Relaxed surfaces of Hf7N8 (Fm-3m)

Miller indices refer to the conventional cell with roughly a = 9.0 Å. A slab's termination, or an adsorbate's site, needn't be the most stable one. Unless it was free, the lattice is the bulk crystal's, which may come from another functional.

A (100) slab (21 Hf and 24 N atoms), relaxed in r2SCAN with the first 15 atoms held:
45
Lattice="6.3655 0 0 0 6.3655 0 0 0 26.3307" pbc="T T F"
N 3.183 3.183 12.001
N 3.183 0 12.079
Hf 1.591 1.591 12.079
Hf 4.774 1.591 12.079
N 0 3.183 12.079
Hf 1.591 4.774 12.079
Hf 4.774 4.774 12.079
N 0 0 12.157
Hf 0 0 14.33
Hf 3.183 0 14.33
N 1.536 1.536 14.33
N 4.829 1.536 14.33
Hf 0 3.183 14.33
N 1.536 4.829 14.33
N 4.829 4.829 14.33
N 0 0 7.4
N 3.183 0 7.54
N 0 3.183 7.54
N 3.183 3.183 7.562
Hf 1.561 1.561 7.713
Hf 4.805 1.561 7.713
Hf 1.561 4.805 7.713
Hf 4.805 4.805 7.713
Hf 3.183 0 9.83
N 1.63 1.63 9.82
N 4.736 1.63 9.82
Hf 0 3.183 9.83
Hf 3.183 3.183 9.822
N 1.63 4.736 9.82
N 4.736 4.736 9.82
N 0 0 16.484
N 3.183 0 16.619
Hf 1.586 1.586 16.592
Hf 4.78 1.586 16.592
N 0 3.183 16.619
Hf 1.586 4.78 16.592
Hf 4.78 4.78 16.592
N 3.183 3.183 16.708
Hf 3.183 0 18.746
Hf 0 3.183 18.746
N 1.677 1.677 18.786
N 4.689 1.677 18.786
Hf 3.183 3.183 18.833
N 1.677 4.689 18.786
N 4.689 4.689 18.786
